Relaxed surfaces of In2GeCdAs4 (I-4)

Miller indices refer to the conventional cell with roughly a = 6.0 Å, c = 11.9 Å. A slab's termination, or an adsorbate's site, needn't be the most stable one. Unless it was free, the lattice is the bulk crystal's, which may come from another functional.

A (102) slab (20 As, 5 Cd, 5 Ge and 10 In atoms), relaxed in r2SCAN with the first 8 atoms held:
40
Lattice="5.991 0 0 0 16.9513 0 0 0 23.063" pbc="T T F"
As 4.59 4.27 11.428
In 2.995 2.124 11.529
In 2.995 6.361 11.529
As 4.402 8.586 11.498
Ge 2.995 10.599 11.529
Cd 2.995 14.837 11.529
As 4.396 12.617 11.557
As 4.584 16.924 11.635
As 4.573 8.495 6.812
As 4.594 12.9 7.133
As 4.509 16.744 7.12
As 4.935 4.275 7.196
Cd 3.468 2.161 7.683
In 3.413 10.604 7.712
In 3.408 6.357 7.754
Ge 3.378 14.822 7.909
Cd 5.796 8.457 9.192
In 5.945 0.078 9.345
As 1.447 2.24 9.352
Ge 0.009 4.236 9.374
As 1.356 6.294 9.443
In 0.021 12.647 9.431
As 1.501 14.862 9.353
As 1.545 10.488 9.53
As 1.366 2.055 13.647
As 1.612 10.646 13.587
As 1.351 14.903 13.593
Ge 0.021 0.001 13.654
As 1.536 6.309 13.728
In 0.01 8.529 13.66
Cd 5.864 4.243 13.781
In 5.879 12.666 13.795
Ge 3.41 6.369 15.219
In 3.377 2.141 15.286
In 3.389 14.806 15.266
Cd 3.504 10.497 15.421
As 4.851 0.024 15.809
As 4.691 8.207 15.989
As 4.435 4.403 16.069
As 4.671 12.725 16.13

A (110) slab (12 As, 3 Cd, 3 Ge and 6 In atoms), relaxed in r2SCAN with the first 8 atoms held:
24
Lattice="7.341 0 0 -2.4518 6.9195 0 0 0 25.1081" pbc="T T F"
As 6.157 0.831 11.426
Cd 3.671 0 11.559
In -1.226 3.46 11.559
As 1.266 4.298 11.693
In 0 0 13.678
As 2.48 1.004 13.673
Ge 2.445 3.46 13.678
As 4.771 4.246 13.682
As 1.474 4.17 6.978
As 6.329 0.702 7.334
Cd -0.824 3.29 7.753
In 1.515 6.594 7.789
In 2.4 3.504 9.343
Ge 7.335 0.007 9.402
As 4.904 4.46 9.449
As 2.315 0.828 9.45
As 1.21 4.3 15.634
In 3.667 0.011 15.83
As 6.162 0.9 15.936
Cd 6.014 3.569 15.924
In 2.79 3.254 17.429
Ge -2.169 6.669 17.424
As 2.407 0.678 18.142
As 5.006 4.457 18.297

A (121) slab (16 As, 4 Cd, 4 Ge and 8 In atoms), relaxed in r2SCAN with the first 12 atoms held:
32
Lattice="7.341 0 0 -0.0072 11.2105 0 0 0 24.3788" pbc="T T F"
Cd 6.115 5.604 10.458
As 3.628 4.885 10.896
In 4.889 9.608 11.112
As 2.409 8.68 11.495
In 3.671 2.401 11.766
As 1.179 1.575 11.959
Ge 2.445 6.405 12.42
As 0.118 5.675 12.713
Cd 1.219 10.408 13.073
As 6.073 9.689 13.511
In 0 3.202 13.727
As 4.861 2.274 14.11
As 2.365 7.335 7.403
Ge 4.211 8.764 7.873
As 0.911 0.203 8.003
Cd 3.455 0.249 8.273
As 7.092 3.848 8.618
In 1.949 5.18 8.871
In 1.073 9.014 9.118
As 5.984 7.956 9.324
Ge 0.11 1.711 9.747
As 5.108 0.917 10.124
In 6.116 7.264 14.481
As 3.575 6.319 14.634
Ge 5.018 11.168 15.044
Cd 3.119 3.756 15.377
As 2.684 10.588 15.359
In 2.013 8.125 15.795
As 0.755 3.413 16.297
In 0.877 0.867 16.463
As 6.986 8.087 16.914
As 6.231 10.466 17.144

A (001) slab (12 As, 3 Cd, 3 Ge and 6 In atoms), relaxed in r2SCAN with the first 14 atoms held:
24
Lattice="5.991 0 0 0 5.991 0 0 0 32.3662" pbc="T T F"
As 4.402 1.595 11.634
As 1.589 4.396 11.634
In 2.995 0 13.185
Cd 0 2.995 13.185
As 1.401 1.407 14.737
As 4.59 4.584 14.737
Ge 0 0 16.183
In 2.995 2.995 16.183
As 4.584 1.401 17.63
As 1.407 4.59 17.63
Cd 2.995 0 19.181
In 0 2.995 19.181
As 1.595 1.589 20.732
As 4.396 4.402 20.732
In 0 2.995 8.337
As 1.856 1.359 8.625
As 4.135 4.632 8.625
In 0 0 10.201
Ge 2.995 2.995 10.19
Ge 2.995 2.995 22.204
In 0 0 22.254
As 4.109 1.356 23.703
As 1.882 4.635 23.703
Cd 0 2.995 24.109

A (102) slab (16 As, 4 Cd, 4 Ge and 8 In atoms), relaxed in RPBE with the first 16 atoms held:
32
Lattice="6.1384 0 0 0 17.357 0 0 0 21.0956" pbc="T T F"
As 1.443 2.273 9.426
As 1.634 15.214 9.36
Ge 0 4.337 9.46
As 1.436 6.406 9.489
Cd 0 8.676 9.46
In 0 13.015 9.46
In 0 17.354 9.46
As 1.626 10.811 9.566
As 4.703 4.364 11.529
In 3.069 2.166 11.63
In 3.069 6.505 11.63
As 4.512 8.781 11.596
Ge 3.069 10.844 11.63
Cd 3.069 15.184 11.63
As 4.505 12.913 11.659
As 4.695 17.319 11.736
As 4.846 8.686 6.982
As 4.746 13.209 7.092
As 4.678 17.179 7.139
As 5.077 4.353 7.213
Cd 3.533 2.227 7.733
In 3.588 10.841 7.749
In 3.556 6.497 7.8
Ge 3.531 15.2 7.851
Ge 0.49 0.013 13.237
In 0.457 8.629 13.299
In 0.453 13.032 13.307
Cd 0.528 4.271 13.383
As 1.932 10.865 13.857
As 1.74 1.919 14.024
As 1.824 6.5 14.049
As 1.582 15.356 14.003

A (102) slab (16 As, 4 Cd, 4 Ge and 8 In atoms), relaxed in RPBE with the first 16 atoms held:
32
Lattice="6.1384 0 0 0 17.357 0 0 0 21.0956" pbc="T T F"
As 1.74 1.919 5.822
As 1.824 6.5 5.796
As 1.582 15.356 5.843
As 1.932 10.865 5.989
Cd 0.528 4.271 6.463
In 0.457 8.629 6.547
In 0.453 13.032 6.539
Ge 0.49 0.013 6.609
As 4.695 17.319 8.11
In 3.069 2.166 8.216
In 3.069 6.505 8.216
As 4.512 8.781 8.25
Ge 3.069 10.844 8.216
As 4.505 12.913 8.187
Cd 3.069 15.184 8.216
As 4.703 4.364 8.316
As 1.584 10.747 10.264
Ge 6.12 4.323 10.443
As 1.415 6.415 10.395
In 0.005 12.959 10.41
As 1.54 15.222 10.44
In 6.072 0.083 10.493
As 1.479 2.282 10.459
Cd 5.943 8.623 10.608
Ge 3.44 15.177 11.942
In 3.485 6.47 12.124
In 3.494 10.847 12.126
Cd 3.527 2.211 12.195
As 5.057 4.35 12.69
As 4.682 13.21 12.739
As 4.597 17.129 12.76
As 4.692 8.689 13.026

A (102) slab with N added as an adsorbate (16 As, 4 Cd, 4 Ge, 8 In and 1 N atoms), relaxed in RPBE with the first 16 atoms held:
33
Lattice="6.1384 0 0 0 17.357 0 0 0 21.0956" pbc="T T F"
As 4.846 8.686 5.732
As 4.746 13.209 5.842
As 4.678 17.179 5.889
As 5.077 4.353 5.963
Cd 3.533 2.227 6.483
In 3.588 10.841 6.499
In 3.556 6.497 6.55
Ge 3.531 15.2 6.601
As 1.634 15.214 8.11
As 1.443 2.273 8.176
Ge 0 4.337 8.21
As 1.436 6.406 8.239
Cd 0 8.676 8.21
In 0 13.015 8.21
In 0 17.354 8.21
As 1.626 10.811 8.316
In 3.067 2.109 10.362
As 4.655 4.351 10.356
As 4.471 8.759 10.371
Ge 3.093 10.863 10.411
As 4.494 12.963 10.375
As 4.675 17.267 10.436
In 2.913 6.475 10.546
Cd 2.934 15.178 10.611
N 1.638 1.46 11.88
In 0.39 8.779 12.085
In 0.398 13.106 12.082
Ge 0.33 0.059 12.152
Cd 0.179 4.659 12.429
As 1.922 10.954 12.624
As 1.516 15.365 12.909
As 1.757 6.679 12.982
As 0.83 2.091 13.448

A (102) slab with N added as an adsorbate (16 As, 4 Cd, 4 Ge, 8 In and 1 N atoms), relaxed in RPBE with the first 16 atoms held:
33
Lattice="6.1384 0 0 0 17.357 0 0 0 21.0956" pbc="T T F"
As 4.846 8.686 5.732
As 4.746 13.209 5.842
As 4.678 17.179 5.889
As 5.077 4.353 5.963
Cd 3.533 2.227 6.483
In 3.588 10.841 6.499
In 3.556 6.497 6.55
Ge 3.531 15.2 6.601
As 1.634 15.214 8.11
As 1.443 2.273 8.176
Ge 0 4.337 8.21
As 1.436 6.406 8.239
Cd 0 8.676 8.21
In 0 13.015 8.21
In 0 17.354 8.21
As 1.626 10.811 8.316
As 4.73 4.417 10.299
As 4.438 17.243 10.339
As 4.505 8.784 10.361
Ge 3.082 10.843 10.405
As 4.458 12.942 10.365
In 3.023 2.305 10.52
In 2.974 6.519 10.508
Cd 2.83 15.101 10.598
Ge 0.049 17.061 12.011
In 0.412 8.746 12.08
In 0.348 12.953 12.055
Cd 0.418 4.698 12.191
As 1.939 10.907 12.635
N 0.416 1.281 12.725
As 1.373 15.233 12.91
As 1.781 2.411 12.978
As 1.859 6.73 12.969

A (102) slab with N added as an adsorbate (16 As, 4 Cd, 4 Ge, 8 In and 1 N atoms), relaxed in RPBE with the first 16 atoms held:
33
Lattice="6.1384 0 0 0 17.357 0 0 0 21.0956" pbc="T T F"
As 1.74 1.919 5.822
As 1.824 6.5 5.796
As 1.582 15.356 5.843
As 1.932 10.865 5.989
Cd 0.528 4.271 6.463
In 0.457 8.629 6.547
In 0.453 13.032 6.539
Ge 0.49 0.013 6.609
As 4.695 17.319 8.11
In 3.069 2.166 8.216
In 3.069 6.505 8.216
As 4.512 8.781 8.25
Ge 3.069 10.844 8.216
As 4.505 12.913 8.187
Cd 3.069 15.184 8.216
As 4.703 4.364 8.316
As 1.573 10.732 10.259
As 1.371 15.151 10.344
As 1.488 2.292 10.428
Ge 0.023 4.357 10.41
As 1.442 6.446 10.39
In 6.045 12.878 10.419
In 6.004 0.128 10.613
Cd 5.942 8.629 10.604
Ge 3.084 14.85 12.022
In 3.513 6.522 12.105
In 3.459 10.766 12.129
Cd 3.434 2.62 12.184
As 5.187 4.502 12.701
As 4.635 13.093 12.777
N 3.27 16.416 12.86
As 4.62 0.229 12.991
As 4.726 8.686 13.051

A (102) slab (16 As, 4 Cd, 4 Ge and 8 In atoms), relaxed in RPBE with the first 16 atoms held:
32
Lattice="6.1384 0 0 0 17.357 0 0 0 21.0956" pbc="T T F"
As 4.846 8.686 5.732
As 4.746 13.209 5.842
As 4.678 17.179 5.889
As 5.077 4.353 5.963
Cd 3.533 2.227 6.483
In 3.588 10.841 6.499
In 3.556 6.497 6.55
Ge 3.531 15.2 6.601
As 1.634 15.214 8.11
As 1.443 2.273 8.176
Ge 0 4.337 8.21
As 1.436 6.406 8.239
Cd 0 8.676 8.21
In 0 13.015 8.21
In 0 17.354 8.21
As 1.626 10.811 8.316
As 4.723 4.38 10.336
In 3.045 2.233 10.412
As 4.479 8.75 10.369
Ge 3.081 10.831 10.414
As 4.477 12.936 10.386
In 2.944 6.465 10.535
As 4.644 17.319 10.455
Cd 2.974 15.189 10.574
Ge 0.417 0 11.979
In 0.399 8.645 12.094
In 0.4 13.013 12.063
Cd 0.503 4.227 12.222
As 1.91 10.864 12.626
As 1.713 1.872 12.794
As 1.726 6.502 12.928
As 1.457 15.344 12.858
